Relaxed crystal structures

PrAsO3 (P21/c), relaxed in r2SCAN+rVV10:
{"group": "P2_1/n", "cell": {"a": 6.723, "b": 7.653, "c": 5.489, "beta": 91.71}, "sites": [["Pr", "4e", 0.1263, 0.1804, 0.2365], ["As", "4e", 0.1417, 0.4871, 0.7571], ["O", "4e", 0.9922, 0.3045, 0.7777], ["O", "4e", 0.3084, 0.4309, -0.0052], ["O", "4e", 0.2914, 0.4276, 0.5133]]}
